CdSr2PtO5 (Immm)

CdSr2PtO5 was derived from BaSr2RhO5 (Immm; itself a constructed crystal) by replacing Ba by Cd, then replacing Rh by Pt.

Structure relaxed by r2SCAN in the program VASP. Also run on that structure: the hybrid HSE06 (VASP). Relaxed separately: PBEsol (VASP) and the machine-learned potential SevenNet-0.

Computing times, on virtual CPUs of a shared Intel Xeon server
Method | k-points | One run
r2SCAN (VASP) | 9×9×9 | not given
r2SCAN (GPAW) | 9×9×9 | 15 min on 8 CPUs
PBEsol (VASP) | 9×9×9 | not given
LAK (VASP) | 9×9×9 | not given
HSE06 (VASP) | 8×8×8 | not given
SevenNet-0 | n/a | under 1 s on 1 CPU
One run is the wall time to compute the 9-atom cell from scratch, at fixed geometry with those k-points, plus any analysis of its bands, orbitals and charges, which differs between methods. HSE06 (VASP) takes its exact exchange from every second k-point along each axis.

A machine-learned potential finds that this structure, once disturbed, distorts and gains at least 157 meV per atom. Spin-orbit coupling is left out of the properties listed below, though the crystal holds Pt. The density of states is a broadened average over interpolated bands, and can be 20% or more from the value at the Fermi level itself.

{"space_group": "Immm (No. 71)", "abc_angstrom": [3.886, 5.869, 11.559], "angles": [90, 90, 90], "sites": [["O", "2d", 0, 0.5, 0], ["O", "8l", 0, 0.2456, 0.3775], ["Sr", "4j", 0, 0.5, 0.2126], ["Pt", "2c", 0, 0, 0.5], ["Cd", "2a", 0, 0, 0]]}

At 0 K, SevenNet-0 finds it unstable, with imaginary vibration at the zone centre (down to 216i cm⁻¹).

Property | Method and value
Band gap (eV) | r2SCAN gives 0.12, HSE06 gives 1.11, PBEsol gives 0.00
Formation energy (eV/atom) | r2SCAN gives −1.703, PBEsol gives −1.579
Volume per atom (Å³) | r2SCAN gives 14.64, PBEsol gives 14.43, SevenNet-0 gives 15.17
Density of states at E_F (states/eV per atom) | PBEsol gives 0.17